Relaxed crystal structures

Pt3Al (R-3c), relaxed in r2SCAN:
{"group": "R-3c", "cell": {"a": 5.506, "c": 13.462}, "sites": [["Al", "6a", 0, 0, 0.25], ["Pt", "18e", 0.5254, 0, 0.25]]}

Pt7Al (P4/mmm), relaxed in r2SCAN:
{"group": "P4/mmm", "cell": {"a": 3.913, "c": 7.849}, "sites": [["Al", "1a", 0, 0, 0], ["Pt", "1b", 0, 0, 0.5], ["Pt", "1c", 0.5, 0.5, 0], ["Pt", "1d", 0.5, 0.5, 0.5], ["Pt", "4i", 0, 0.5, 0.2418]]}

YPt3 (Pm-3m), relaxed in PBEsol:
{"group": "Pm-3m", "cell": {"a": 4.063}, "sites": [["Y", "1a", 0, 0, 0], ["Pt", "3c", 0, 0.5, 0.5]]}
